Relaxed structures from a DFT study of the etch step (*N)2TiF2 + H2O(g) → (*N)TiF2(OH) + *NH (H2O breaking the Ti-N back bond; once the site has reacted with 1 HF; Ti in place of the reacting Si atom; the site also has a dative bond to *NH2) on β-Si3N4(0001) with 6.0 NH2 and 6.0 NH per nm²

They can include metastable forms, forms that only their symmetry keeps from distorting, and reference structures, such as a clean host or a free molecule. Many lattices were held, and may come from another functional. Learned potentials proposed many of the starting structures, and made any amorphous part.

A slab (2 F, 44 H, 68 N, 44 Si and 1 Ti atoms), relaxed in r2SCAN+rVV10 with the first 60 atoms held:
159
Lattice="13.1581 0 0 -6.5791 11.3953 0 0 0 22.5" pbc="T T F"
H 10.907 0.976 6
H 6.859 1.361 6
H 1.971 1.461 6
H 4.328 4.775 6
H 0.28 5.159 6
H 8.55 5.26 6
H -2.251 8.573 6
H 6.859 8.958 6
H 1.971 9.058 6
H 4.546 1.866 6.36
H -0.657 2.727 6.36
H 9.269 3.005 6.359
H -2.033 5.664 6.36
H 5.922 6.525 6.36
H 2.689 6.803 6.359
H 4.546 9.463 6.36
H -0.657 10.323 6.36
H -3.89 10.602 6.359
N 8.772 0 7.197
Si 10.487 0.212 7.197
Si 7.731 1.379 7.197
Si 1.52 2.207 7.197
N -0.203 2.392 7.197
N 4.609 2.426 7.197
N 8.752 2.779 7.197
N 2.193 3.798 7.197
Si 3.908 4.011 7.197
Si 1.152 5.177 7.197
Si 8.099 6.006 7.197
N -1.97 6.225 7.197
N 6.376 6.191 7.197
N 2.173 6.577 7.197
N -4.386 7.597 7.197
Si -2.672 7.809 7.197
Si 7.731 8.975 7.197
Si 1.52 9.804 7.197
N -0.203 9.989 7.197
N 4.609 10.023 7.197
N -4.406 10.375 7.197
N 4.386 0 8.649
N 10.985 1.02 8.649
N 1.97 1.372 8.649
N 6.783 1.406 8.649
Si 5.059 1.591 8.649
Si -1.152 2.42 8.649
Si 9.251 3.586 8.649
N -2.193 3.799 8.649
N 4.406 4.818 8.649
N 0.203 5.205 8.649
N 8.549 5.171 8.649
Si -1.52 5.389 8.649
Si 5.427 6.218 8.649
Si 2.672 7.384 8.649
N 4.386 7.597 8.649
N -2.173 8.617 8.649
N 1.97 8.969 8.649
N 6.782 9.003 8.649
Si 5.059 9.188 8.649
Si -1.152 10.017 8.649
Si -3.908 11.183 8.649
Si 10.502 0.197 10.107
Si 7.744 1.382 10.096
Si 1.512 2.199 10.13
N -0.221 2.401 10.104
N 4.62 2.418 10.089
N 8.753 2.793 10.092
N 2.193 3.791 10.139
Si 3.91 4.001 10.103
Si 1.158 5.179 10.104
Si 8.075 6.008 10.099
N -1.951 6.226 10.088
N 6.351 6.185 10.098
N 2.173 6.587 10.093
N 8.77 7.59 10.123
Si -2.669 7.803 10.099
Si 7.739 8.978 10.1
Si 1.51 9.802 10.102
N -0.213 9.988 10.091
N 4.625 10.011 10.096
N -4.378 10.36 10.083
N 2.204 11.393 10.128
N 6.809 1.407 11.546
Si 5.093 1.592 11.541
Si -1.214 2.442 11.516
Si 9.218 3.621 11.545
Si -1.507 5.404 11.547
Si -3.89 11.173 11.532
N 4.401 0.005 11.632
N 11.001 0.999 11.579
N 1.937 1.325 11.555
N 10.93 3.83 11.6
N 4.376 4.81 11.561
N 0.213 5.181 11.564
N 8.508 5.188 11.559
Si 5.402 6.199 11.561
Si 2.667 7.394 11.554
N 4.385 7.597 11.64
N -2.176 8.61 11.551
N 1.951 8.967 11.555
N 6.806 9.024 11.558
Si 5.086 9.177 11.552
Si -1.158 10.006 11.551
N 4.623 2.486 12.903
N 8.751 2.727 12.926
N 6.408 6.231 12.943
N -2.028 6.265 12.924
N 2.179 6.504 12.931
N -0.159 10.003 12.935
N 4.577 10.039 12.93
Si 10.463 0.189 13.035
Si 7.723 1.361 13.014
N -0.306 2.532 13.009
Si 3.871 4.008 13.026
Si 1.167 5.132 13.024
Si 8.103 6.037 13.017
Si -2.686 7.842 13.021
Si 7.725 9 13.033
Si 1.533 9.795 13.019
N -4.414 10.379 12.951
N 2.162 3.737 13.247
N -4.392 7.624 13.172
N 2.181 11.39 13.163
Ti 1.671 1.849 13.398
H -0.402 3.469 13.43
H -2.436 5.632 13.613
H 2.933 6.468 13.62
H 6.06 6.908 13.624
H 4.227 9.403 13.646
H -0.519 10.657 13.629
H 4.384 1.867 13.674
H -0.859 1.982 13.677
H 9.451 2.806 13.659
H -3.725 10.42 13.701
N 6.753 1.303 14.436
N 4.317 4.907 14.433
N 0.12 5.092 14.398
N 8.665 5.195 14.422
N -2.236 8.718 14.431
N 6.732 8.92 14.444
N 2.099 8.97 14.422
N 10.952 0.967 14.497
H -0.534 5.85 14.532
F 0.597 0.888 14.618
F 2.996 1.359 14.602
H 8.267 4.281 14.59
H 5.298 5.119 14.559
H 1.792 8.022 14.585
H -1.259 8.905 14.605
H 6.181 9.75 14.624
H 6.128 2.06 14.665
H 11.847 0.733 14.918
H 10.244 1.128 15.197
H 7.188 0.911 15.26
H 3.896 4.566 15.288
H 0.542 4.784 15.263
H 8.639 5.753 15.267
H -2.738 8.49 15.278
H 7.271 8.693 15.272
H 2.128 9.513 15.274

A slab (2 F, 46 H, 68 N, 1 O, 44 Si and 1 Ti atoms), relaxed in r2SCAN+rVV10 with the first 60 atoms held:
162
Lattice="13.1581 0 0 -6.5791 11.3953 0 0 0 25" pbc="T T F"
H 10.907 0.976 6
H 6.859 1.361 6
H 1.971 1.461 6
H 4.328 4.775 6
H 0.28 5.159 6
H 8.55 5.26 6
H -2.251 8.573 6
H 6.859 8.958 6
H 1.971 9.058 6
H 4.546 1.866 6.36
H -0.657 2.727 6.36
H 9.269 3.005 6.359
H -2.033 5.664 6.36
H 5.922 6.525 6.36
H 2.689 6.803 6.359
H 4.546 9.463 6.36
H -0.657 10.323 6.36
H -3.89 10.602 6.359
N 8.772 0 7.197
Si 10.487 0.212 7.197
Si 7.731 1.379 7.197
Si 1.52 2.207 7.197
N -0.203 2.392 7.197
N 4.609 2.426 7.197
N 8.752 2.779 7.197
N 2.193 3.798 7.197
Si 3.908 4.011 7.197
Si 1.152 5.177 7.197
Si 8.099 6.006 7.197
N -1.97 6.225 7.197
N 6.376 6.191 7.197
N 2.173 6.577 7.197
N -4.386 7.597 7.197
Si -2.672 7.809 7.197
Si 7.731 8.975 7.197
Si 1.52 9.804 7.197
N -0.203 9.989 7.197
N 4.609 10.023 7.197
N -4.406 10.375 7.197
N 4.386 0 8.649
N 10.985 1.02 8.649
N 1.97 1.372 8.649
N 6.783 1.406 8.649
Si 5.059 1.591 8.649
Si -1.152 2.42 8.649
Si 9.251 3.586 8.649
N -2.193 3.799 8.649
N 4.406 4.818 8.649
N 0.203 5.205 8.649
N 8.549 5.171 8.649
Si -1.52 5.389 8.649
Si 5.427 6.218 8.649
Si 2.672 7.384 8.649
N 4.386 7.597 8.649
N -2.173 8.617 8.649
N 1.97 8.969 8.649
N 6.782 9.003 8.649
Si 5.059 9.188 8.649
Si -1.152 10.017 8.649
Si -3.908 11.183 8.649
Si 10.502 0.198 10.108
Si 7.744 1.383 10.097
Si 1.51 2.202 10.125
N -0.222 2.402 10.106
N 4.619 2.417 10.089
N 8.753 2.794 10.093
N 2.193 3.792 10.143
Si 3.911 4.001 10.106
Si 1.157 5.181 10.107
Si 8.075 6.007 10.099
N -1.949 6.226 10.088
N 6.351 6.184 10.098
N 2.172 6.588 10.093
N 8.77 7.589 10.126
Si -2.669 7.803 10.099
Si 7.738 8.977 10.1
Si 1.511 9.801 10.103
N -0.212 9.987 10.09
N 4.625 10.011 10.095
N -4.377 10.357 10.08
N 2.204 11.393 10.132
N 1.933 1.319 11.547
N 6.808 1.41 11.548
Si 5.092 1.593 11.54
Si -1.215 2.444 11.52
Si 9.218 3.622 11.548
Si -1.506 5.405 11.548
N -2.177 8.612 11.549
Si -1.155 10.005 11.55
Si -3.884 11.168 11.526
N 4.404 0.004 11.627
N 11.002 1 11.581
N 10.931 3.83 11.604
N 4.378 4.806 11.564
N 0.215 5.181 11.568
N 8.509 5.19 11.56
Si 5.401 6.199 11.561
Si 2.667 7.393 11.555
N 4.385 7.597 11.637
N 1.95 8.967 11.557
N 6.806 9.032 11.558
Si 5.085 9.177 11.552
N 4.605 2.478 12.901
N 8.748 2.729 12.929
N 6.413 6.242 12.936
N -2.038 6.267 12.919
N 2.183 6.5 12.93
N -0.159 10.004 12.934
N 4.571 10.037 12.928
Si 10.461 0.188 13.035
Si 7.721 1.363 13.017
N -0.306 2.536 13.018
Si 3.874 4.012 13.038
Si 1.158 5.138 13.039
Si 8.105 6.045 13.015
Si -2.687 7.846 13.02
Si 7.725 9.008 13.034
Si 1.533 9.794 13.022
N -4.404 10.384 12.951
N -4.392 7.634 13.175
N 2.179 11.391 13.168
N 2.16 3.739 13.284
Ti 1.654 1.82 13.382
H -0.391 3.479 13.432
H -2.443 5.634 13.61
H 2.934 6.471 13.622
H 6.061 6.915 13.618
H 4.223 9.401 13.645
H -0.523 10.653 13.632
H 4.388 1.862 13.68
H -0.875 2 13.688
H 9.445 2.809 13.664
H -3.695 10.394 13.685
N 6.745 1.31 14.436
N 4.35 4.911 14.426
N 0.1 5.104 14.395
N 8.663 5.207 14.423
N -2.235 8.725 14.428
N 6.732 8.93 14.442
N 2.096 8.971 14.425
N 10.955 0.97 14.495
H 5.328 5.145 14.519
H -0.572 5.852 14.495
F 0.584 0.821 14.564
F 2.96 1.396 14.641
H 8.264 4.294 14.597
H 1.788 8.023 14.594
H -1.256 8.896 14.604
H 6.183 9.76 14.628
H 6.138 2.084 14.663
H 11.851 0.717 14.906
H 10.248 1.087 15.206
H 7.18 0.924 15.262
H 2.178 3.663 15.292
H 3.93 4.656 15.312
H 0.467 4.779 15.282
H 8.648 5.768 15.266
H -2.736 8.494 15.274
H 7.265 8.688 15.27
H 2.124 9.515 15.276
O 2.083 3.683 16.265
H 2.22 2.759 16.503

A slab (2 F, 46 H, 68 N, 1 O, 44 Si and 1 Ti atoms), relaxed in r2SCAN+rVV10 with the first 60 atoms held:
162
Lattice="13.1581 0 0 -6.5791 11.3953 0 0 0 25" pbc="T T F"
H 10.907 0.976 6
H 6.859 1.361 6
H 1.971 1.461 6
H 4.328 4.775 6
H 0.28 5.159 6
H 8.55 5.26 6
H -2.251 8.573 6
H 6.859 8.958 6
H 1.971 9.058 6
H 4.546 1.866 6.36
H -0.657 2.727 6.36
H 9.269 3.005 6.359
H -2.033 5.664 6.36
H 5.922 6.525 6.36
H 2.689 6.803 6.359
H 4.546 9.463 6.36
H -0.657 10.323 6.36
H -3.89 10.602 6.359
N 8.772 0 7.197
Si 10.487 0.212 7.197
Si 7.731 1.379 7.197
Si 1.52 2.207 7.197
N -0.203 2.392 7.197
N 4.609 2.426 7.197
N 8.752 2.779 7.197
N 2.193 3.798 7.197
Si 3.908 4.011 7.197
Si 1.152 5.177 7.197
Si 8.099 6.006 7.197
N -1.97 6.225 7.197
N 6.376 6.191 7.197
N 2.173 6.577 7.197
N -4.386 7.597 7.197
Si -2.672 7.809 7.197
Si 7.731 8.975 7.197
Si 1.52 9.804 7.197
N -0.203 9.989 7.197
N 4.609 10.023 7.197
N -4.406 10.375 7.197
N 4.386 0 8.649
N 10.985 1.02 8.649
N 1.97 1.372 8.649
N 6.783 1.406 8.649
Si 5.059 1.591 8.649
Si -1.152 2.42 8.649
Si 9.251 3.586 8.649
N -2.193 3.799 8.649
N 4.406 4.818 8.649
N 0.203 5.205 8.649
N 8.549 5.171 8.649
Si -1.52 5.389 8.649
Si 5.427 6.218 8.649
Si 2.672 7.384 8.649
N 4.386 7.597 8.649
N -2.173 8.617 8.649
N 1.97 8.969 8.649
N 6.782 9.003 8.649
Si 5.059 9.188 8.649
Si -1.152 10.017 8.649
Si -3.908 11.183 8.649
N 8.778 0.001 10.121
Si 10.496 0.195 10.105
Si 7.742 1.386 10.095
N -0.226 2.4 10.108
N 4.616 2.416 10.09
N 8.755 2.794 10.093
Si 3.909 3.998 10.103
Si 1.162 5.174 10.105
Si 8.08 6.008 10.096
N -1.949 6.222 10.093
N 6.358 6.191 10.091
N 2.178 6.584 10.091
N 8.77 7.591 10.126
Si -2.668 7.801 10.098
Si 7.738 8.979 10.099
Si 1.508 9.808 10.096
N -0.214 9.99 10.088
N 4.624 10.012 10.095
N -4.368 10.35 10.077
Si 1.506 2.182 10.16
N 2.193 3.781 10.164
N 6.802 1.414 11.542
Si 5.087 1.596 11.545
Si -1.219 2.42 11.518
Si 9.223 3.617 11.547
Si 2.672 7.412 11.539
N -2.173 8.611 11.548
N 1.948 8.977 11.545
Si -1.159 10.009 11.545
Si -3.888 11.182 11.515
N 4.4 0.008 11.623
N 10.986 0.989 11.579
N 1.873 1.289 11.591
N 10.939 3.82 11.613
N 4.394 4.814 11.553
N 0.225 5.189 11.568
N 8.523 5.189 11.553
Si -1.498 5.396 11.551
Si 5.412 6.211 11.551
N 4.39 7.603 11.63
N 6.805 9.046 11.561
Si 5.081 9.188 11.558
N 4.632 2.481 12.921
N 8.739 2.732 12.928
N 6.423 6.234 12.924
N -2.017 6.258 12.931
N 2.172 6.559 12.924
N -0.171 10.001 12.933
N 4.536 10.028 12.937
Si 10.442 0.189 13.037
Si 7.71 1.364 13.012
N -0.328 2.453 13.019
Si 3.941 4.028 13.027
Si 1.169 5.194 13.035
Si 8.114 6.042 13.004
Si -2.669 7.836 13.015
Si 7.725 8.991 13.032
Si 1.521 9.795 13.013
N -4.394 10.388 12.962
N 2.161 11.39 13.149
N -4.375 7.63 13.156
H -0.213 3.414 13.344
N 2.226 3.821 13.277
Ti 1.408 1.341 13.55
H 4.267 1.845 13.629
H -2.452 5.629 13.607
H 2.918 6.532 13.621
H 6.075 6.903 13.613
H 4.15 9.385 13.628
H -3.626 10.319 13.634
H -0.52 10.669 13.621
H -1.002 2.105 13.72
H 9.449 2.789 13.653
F 0.154 0.154 14.105
H 2.058 3.531 14.255
N 6.739 1.294 14.432
N 4.401 4.922 14.432
N 0.212 5.134 14.443
N 8.673 5.21 14.417
N -2.243 8.731 14.423
N 6.726 8.824 14.428
N 2.081 8.983 14.429
F 2.974 1.039 14.514
N 10.846 1.03 14.503
H 6.075 2.026 14.634
H 8.288 4.289 14.582
H 5.38 5.105 14.594
H -0.592 5.725 14.571
H 1.747 8.047 14.614
H -1.267 8.922 14.599
H 6.135 9.616 14.638
H 11.7 0.774 14.984
H 0.326 4.391 15.123
H 10.083 1.134 15.156
O 0.989 2.405 15.189
H 7.178 0.93 15.266
H 3.914 4.693 15.288
H 8.641 5.766 15.262
H -2.733 8.471 15.268
H 7.252 8.559 15.252
H 2.095 9.547 15.268
H 1.541 2.026 15.882

A slab (2 F, 46 H, 68 N, 1 O, 44 Si and 1 Ti atoms), relaxed in r2SCAN+rVV10 with the first 60 atoms held:
162
Lattice="13.1581 0 0 -6.5791 11.3953 0 0 0 25" pbc="T T F"
H 10.907 0.976 6
H 6.859 1.361 6
H 1.971 1.461 6
H 4.328 4.775 6
H 0.28 5.159 6
H 8.55 5.26 6
H -2.251 8.573 6
H 6.859 8.958 6
H 1.971 9.058 6
H 4.546 1.866 6.36
H -0.657 2.727 6.36
H 9.269 3.005 6.359
H -2.033 5.664 6.36
H 5.922 6.525 6.36
H 2.689 6.803 6.359
H 4.546 9.463 6.36
H -0.657 10.323 6.36
H -3.89 10.602 6.359
N 8.772 0 7.197
Si 10.487 0.212 7.197
Si 7.731 1.379 7.197
Si 1.52 2.207 7.197
N -0.203 2.392 7.197
N 4.609 2.426 7.197
N 8.752 2.779 7.197
N 2.193 3.798 7.197
Si 3.908 4.011 7.197
Si 1.152 5.177 7.197
Si 8.099 6.006 7.197
N -1.97 6.225 7.197
N 6.376 6.191 7.197
N 2.173 6.577 7.197
N -4.386 7.597 7.197
Si -2.672 7.809 7.197
Si 7.731 8.975 7.197
Si 1.52 9.804 7.197
N -0.203 9.989 7.197
N 4.609 10.023 7.197
N -4.406 10.375 7.197
N 4.386 0 8.649
N 10.985 1.02 8.649
N 1.97 1.372 8.649
N 6.783 1.406 8.649
Si 5.059 1.591 8.649
Si -1.152 2.42 8.649
Si 9.251 3.586 8.649
N -2.193 3.799 8.649
N 4.406 4.818 8.649
N 0.203 5.205 8.649
N 8.549 5.171 8.649
Si -1.52 5.389 8.649
Si 5.427 6.218 8.649
Si 2.672 7.384 8.649
N 4.386 7.597 8.649
N -2.173 8.617 8.649
N 1.97 8.969 8.649
N 6.782 9.003 8.649
Si 5.059 9.188 8.649
Si -1.152 10.017 8.649
Si -3.908 11.183 8.649
Si 10.502 0.198 10.108
Si 7.744 1.383 10.097
Si 1.511 2.202 10.126
N -0.221 2.402 10.105
N 4.618 2.417 10.089
N 8.753 2.793 10.092
N 2.193 3.791 10.143
Si 3.912 4.002 10.106
Si 1.158 5.181 10.107
Si 8.075 6.007 10.099
N -1.949 6.226 10.088
N 6.351 6.185 10.098
N 2.174 6.588 10.093
N 8.77 7.589 10.126
Si -2.669 7.803 10.1
Si 7.738 8.977 10.1
Si 1.511 9.801 10.103
N -0.212 9.987 10.09
N 4.626 10.011 10.096
N -4.377 10.357 10.081
N 2.204 11.393 10.131
N 1.933 1.319 11.548
N 6.807 1.409 11.547
Si 5.091 1.593 11.541
Si -1.214 2.444 11.519
Si 9.217 3.622 11.546
Si -1.506 5.405 11.548
N -2.177 8.612 11.55
Si -1.155 10.004 11.55
Si -3.884 11.168 11.527
N 4.404 0.004 11.627
N 11.001 1.001 11.579
N 10.93 3.83 11.603
N 4.378 4.806 11.565
N 0.215 5.181 11.567
N 8.51 5.189 11.559
Si 5.402 6.2 11.562
Si 2.668 7.393 11.556
N 4.386 7.598 11.639
N 1.95 8.966 11.556
N 6.807 9.032 11.559
Si 5.086 9.179 11.554
N 4.607 2.478 12.902
N 8.745 2.728 12.926
N 6.415 6.241 12.937
N -2.035 6.267 12.92
N 2.183 6.499 12.93
N -0.159 10.002 12.935
N 4.574 10.043 12.931
Si 10.459 0.192 13.036
Si 7.719 1.361 13.017
N -0.306 2.534 13.016
Si 3.876 4.012 13.038
Si 1.159 5.136 13.038
Si 8.107 6.043 13.016
Si -2.685 7.846 13.021
Si 7.726 9.007 13.036
Si 1.534 9.793 13.022
N -4.405 10.384 12.953
N -4.39 7.631 13.175
N 2.178 11.391 13.163
N 2.161 3.737 13.283
Ti 1.653 1.818 13.382
H -0.392 3.477 13.433
H -2.437 5.634 13.611
H 2.934 6.468 13.623
H 6.065 6.916 13.618
H 4.225 9.407 13.648
H -0.522 10.652 13.632
H 4.384 1.862 13.679
H -0.876 1.995 13.684
H 9.432 2.824 13.667
H -3.699 10.398 13.688
N 6.747 1.307 14.437
N 4.349 4.912 14.427
N 0.104 5.103 14.397
N 8.667 5.198 14.421
N -2.235 8.723 14.43
N 6.732 8.927 14.444
N 2.099 8.971 14.423
N 10.953 0.979 14.492
H 5.327 5.151 14.519
H -0.562 5.855 14.502
F 0.584 0.824 14.569
F 2.961 1.395 14.641
H 8.254 4.291 14.595
H 1.795 8.023 14.596
H -1.257 8.899 14.607
H 6.183 9.757 14.628
H 6.133 2.075 14.666
H 11.837 0.723 14.922
H 10.246 1.177 15.184
H 7.178 0.915 15.262
H 2.185 3.654 15.292
H 3.932 4.652 15.313
H 0.483 4.786 15.282
H 8.651 5.759 15.264
H -2.733 8.484 15.276
H 7.265 8.689 15.273
H 2.145 9.514 15.274
O 2.101 3.69 16.266
H 2.232 2.768 16.516

A slab (2 F, 46 H, 68 N, 1 O, 44 Si and 1 Ti atoms), relaxed in r2SCAN+rVV10 with the first 60 atoms held:
162
Lattice="13.1581 0 0 -6.5791 11.3953 0 0 0 25" pbc="T T F"
H 10.907 0.976 6
H 6.859 1.361 6
H 1.971 1.461 6
H 4.328 4.775 6
H 0.28 5.159 6
H 8.55 5.26 6
H -2.251 8.573 6
H 6.859 8.958 6
H 1.971 9.058 6
H 4.546 1.866 6.36
H -0.657 2.727 6.36
H 9.269 3.005 6.359
H -2.033 5.664 6.36
H 5.922 6.525 6.36
H 2.689 6.803 6.359
H 4.546 9.463 6.36
H -0.657 10.323 6.36
H -3.89 10.602 6.359
N 8.772 0 7.197
Si 10.487 0.212 7.197
Si 7.731 1.379 7.197
Si 1.52 2.207 7.197
N -0.203 2.392 7.197
N 4.609 2.426 7.197
N 8.752 2.779 7.197
N 2.193 3.798 7.197
Si 3.908 4.011 7.197
Si 1.152 5.177 7.197
Si 8.099 6.006 7.197
N -1.97 6.225 7.197
N 6.376 6.191 7.197
N 2.173 6.577 7.197
N -4.386 7.597 7.197
Si -2.672 7.809 7.197
Si 7.731 8.975 7.197
Si 1.52 9.804 7.197
N -0.203 9.989 7.197
N 4.609 10.023 7.197
N -4.406 10.375 7.197
N 4.386 0 8.649
N 10.985 1.02 8.649
N 1.97 1.372 8.649
N 6.783 1.406 8.649
Si 5.059 1.591 8.649
Si -1.152 2.42 8.649
Si 9.251 3.586 8.649
N -2.193 3.799 8.649
N 4.406 4.818 8.649
N 0.203 5.205 8.649
N 8.549 5.171 8.649
Si -1.52 5.389 8.649
Si 5.427 6.218 8.649
Si 2.672 7.384 8.649
N 4.386 7.597 8.649
N -2.173 8.617 8.649
N 1.97 8.969 8.649
N 6.782 9.003 8.649
Si 5.059 9.188 8.649
Si -1.152 10.017 8.649
Si -3.908 11.183 8.649
Si 10.501 0.194 10.107
Si 7.74 1.381 10.096
Si 1.513 2.191 10.143
N -0.222 2.403 10.108
N 4.617 2.415 10.091
N 8.749 2.789 10.087
N 2.19 3.788 10.142
Si 3.91 3.999 10.103
Si 1.158 5.179 10.106
Si 8.075 6.01 10.098
N -1.955 6.224 10.084
N 6.353 6.185 10.096
N 2.174 6.587 10.093
N 8.773 7.591 10.129
Si -2.666 7.804 10.1
Si 7.742 8.982 10.1
Si 1.508 9.803 10.101
N -0.214 9.987 10.091
N 4.63 10.012 10.097
N -4.379 10.366 10.081
N 2.203 11.393 10.131
N 6.805 1.414 11.549
Si 5.086 1.588 11.545
Si -1.232 2.441 11.505
Si 9.208 3.617 11.537
Si -1.517 5.403 11.538
Si 2.682 7.406 11.544
Si -3.891 11.174 11.539
N 4.403 0.002 11.622
N 11 0.996 11.58
N 1.919 1.325 11.585
N 10.918 3.831 11.576
N 4.388 4.799 11.561
N 0.208 5.202 11.575
N 8.497 5.18 11.557
Si 5.405 6.195 11.559
N 4.397 7.599 11.628
N -2.151 8.585 11.557
N 1.952 8.97 11.553
N 6.815 9.022 11.56
Si 5.097 9.18 11.555
Si -1.158 10 11.552
N 4.596 2.463 12.917
N 8.753 2.723 12.922
N -2.041 6.23 12.937
N 6.402 6.227 12.948
N 2.218 6.525 12.927
N -0.156 10.008 12.935
N 4.565 10.032 12.928
N -4.322 10.281 12.912
Si 10.469 0.187 13.039
Si 7.722 1.36 13.013
N -0.372 2.603 13.028
Si 3.852 3.996 13.017
Si 1.197 5.164 13.012
Si 8.094 6.016 13.021
Si -2.685 7.824 13.024
Si 7.747 8.978 13.029
Si 1.537 9.799 13.018
N 2.152 3.76 13.215
N 8.772 7.589 13.185
N 2.184 11.393 13.169
H -0.478 3.562 13.347
Ti 1.557 1.853 13.433
H 9.465 2.786 13.643
H -2.532 5.599 13.576
H 2.995 6.455 13.588
H 6.065 6.92 13.618
H 4.223 9.397 13.647
H -0.513 10.666 13.628
H 4.316 1.835 13.665
H -0.954 2.096 13.712
H -3.653 10.353 13.674
F 0.434 0.5 14.07
H -0.603 5.871 14.335
N 6.744 1.307 14.432
N 4.315 4.901 14.424
N 8.661 5.163 14.42
N -2.211 8.685 14.437
N 6.743 8.915 14.433
N 2.1 8.974 14.422
N 10.945 0.997 14.494
H 5.299 5.116 14.526
N 0.206 5.263 14.466
H 6.105 2.063 14.627
H 8.276 4.242 14.581
H 1.821 8.012 14.552
H -1.231 8.878 14.587
H 6.228 9.771 14.599
F 2.849 1.349 14.663
H 11.84 0.743 14.901
H 10.233 1.105 15.201
H 0.768 5.655 15.218
H 7.189 0.96 15.27
H 0.45 3.641 15.293
H 3.926 4.541 15.286
H 8.633 5.717 15.267
H -2.687 8.432 15.292
H 7.277 8.684 15.263
H 2.081 9.5 15.284
O 0.687 2.706 15.511
H 1.51 2.728 16.011

A slab (2 F, 46 H, 68 N, 1 O, 44 Si and 1 Ti atoms), relaxed in r2SCAN+rVV10 with the first 60 atoms held:
162
Lattice="13.1581 0 0 -6.5791 11.3953 0 0 0 25" pbc="T T F"
H 10.907 0.976 6
H 6.859 1.361 6
H 1.971 1.461 6
H 4.328 4.775 6
H 0.28 5.159 6
H 8.55 5.26 6
H -2.251 8.573 6
H 6.859 8.958 6
H 1.971 9.058 6
H 4.546 1.866 6.36
H -0.657 2.727 6.36
H 9.269 3.005 6.359
H -2.033 5.664 6.36
H 5.922 6.525 6.36
H 2.689 6.803 6.359
H 4.546 9.463 6.36
H -0.657 10.323 6.36
H -3.89 10.602 6.359
N 8.772 0 7.197
Si 10.487 0.212 7.197
Si 7.731 1.379 7.197
Si 1.52 2.207 7.197
N -0.203 2.392 7.197
N 4.609 2.426 7.197
N 8.752 2.779 7.197
N 2.193 3.798 7.197
Si 3.908 4.011 7.197
Si 1.152 5.177 7.197
Si 8.099 6.006 7.197
N -1.97 6.225 7.197
N 6.376 6.191 7.197
N 2.173 6.577 7.197
N -4.386 7.597 7.197
Si -2.672 7.809 7.197
Si 7.731 8.975 7.197
Si 1.52 9.804 7.197
N -0.203 9.989 7.197
N 4.609 10.023 7.197
N -4.406 10.375 7.197
N 4.386 0 8.649
N 10.985 1.02 8.649
N 1.97 1.372 8.649
N 6.783 1.406 8.649
Si 5.059 1.591 8.649
Si -1.152 2.42 8.649
Si 9.251 3.586 8.649
N -2.193 3.799 8.649
N 4.406 4.818 8.649
N 0.203 5.205 8.649
N 8.549 5.171 8.649
Si -1.52 5.389 8.649
Si 5.427 6.218 8.649
Si 2.672 7.384 8.649
N 4.386 7.597 8.649
N -2.173 8.617 8.649
N 1.97 8.969 8.649
N 6.782 9.003 8.649
Si 5.059 9.188 8.649
Si -1.152 10.017 8.649
Si -3.908 11.183 8.649
Si 10.503 0.198 10.108
Si 7.743 1.383 10.097
Si 1.512 2.201 10.127
N -0.221 2.402 10.104
N 4.618 2.416 10.09
N 8.752 2.794 10.093
N 2.193 3.791 10.133
Si 3.91 4.001 10.103
Si 1.158 5.181 10.104
Si 8.075 6.007 10.1
N -1.954 6.225 10.088
N 6.351 6.185 10.099
N 2.175 6.588 10.093
N 8.769 7.59 10.126
Si -2.67 7.803 10.099
Si 7.738 8.977 10.1
Si 1.512 9.802 10.103
N -0.212 9.986 10.09
N 4.627 10.011 10.097
N -4.376 10.357 10.081
N 2.204 11.394 10.131
N 1.935 1.317 11.548
N 6.806 1.409 11.548
Si 5.089 1.588 11.541
Si -1.213 2.445 11.517
Si 9.218 3.622 11.546
Si -1.507 5.406 11.548
Si -3.886 11.168 11.529
N 4.404 -0.001 11.629
N 11.002 1.002 11.58
N 10.93 3.83 11.604
N 4.38 4.804 11.561
N 0.21 5.188 11.56
N 8.511 5.19 11.56
Si 5.403 6.196 11.564
Si 2.668 7.395 11.555
N 4.387 7.596 11.641
N -2.175 8.607 11.552
N 1.953 8.969 11.555
N 6.809 9.031 11.562
Si 5.087 9.178 11.555
Si -1.155 10 11.55
N 4.596 2.472 12.903
N 8.744 2.73 12.926
N 6.41 6.225 12.946
N -2.019 6.265 12.93
N 2.174 6.511 12.931
N -0.157 10 12.936
N 4.575 10.042 12.932
Si 10.462 0.193 13.036
Si 7.72 1.362 13.016
N -0.301 2.536 13.012
Si 3.861 4.008 13.027
Si 1.159 5.141 13.024
Si 8.105 6.037 13.019
Si -2.682 7.838 13.023
Si 7.73 9.003 13.036
Si 1.536 9.794 13.021
N -4.393 10.376 12.955
N 2.15 3.739 13.201
N -4.389 7.625 13.177
N 2.18 11.392 13.165
Ti 1.665 1.863 13.378
H -0.389 3.474 13.438
H -2.407 5.63 13.628
H 2.927 6.465 13.62
H 6.056 6.892 13.633
H 4.224 9.407 13.648
H -0.521 10.65 13.632
H 4.402 1.867 13.695
H -0.856 1.985 13.679
H 9.429 2.829 13.668
H -3.673 10.366 13.678
N 6.746 1.31 14.437
N 4.285 4.898 14.435
N 0.148 5.063 14.416
N 8.668 5.194 14.427
N -2.236 8.724 14.431
N 6.735 8.927 14.445
N 2.102 8.974 14.424
N 10.958 0.975 14.494
F 0.605 0.839 14.56
H 8.246 4.293 14.607
H 5.256 5.118 14.601
H -0.491 5.822 14.607
H 1.804 8.024 14.593
H -1.257 8.895 14.606
H 6.185 9.759 14.621
F 2.945 1.54 14.742
H 6.144 2.088 14.668
H 11.843 0.724 14.924
H 10.251 1.175 15.186
H 0.618 4.716 15.248
H 7.181 0.921 15.261
H 3.787 4.64 15.281
H 8.655 5.762 15.265
H -2.732 8.478 15.277
H 7.272 8.703 15.275
H 2.147 9.517 15.275
H 2.494 2.782 15.931
O 2.24 3.573 16.445
H 2.146 3.256 17.348
